Relaxed crystal structures

Cr2VS3 (P63/mcm), relaxed in r2SCAN:
{"group": "P6_3/mcm", "cell": {"a": 6.132, "c": 5.881}, "sites": [["V", "2b", 0, 0, 0], ["Cr", "4d", "1/3", "2/3", 0], ["S", "6g", 0.3354, 0, 0.25]]}
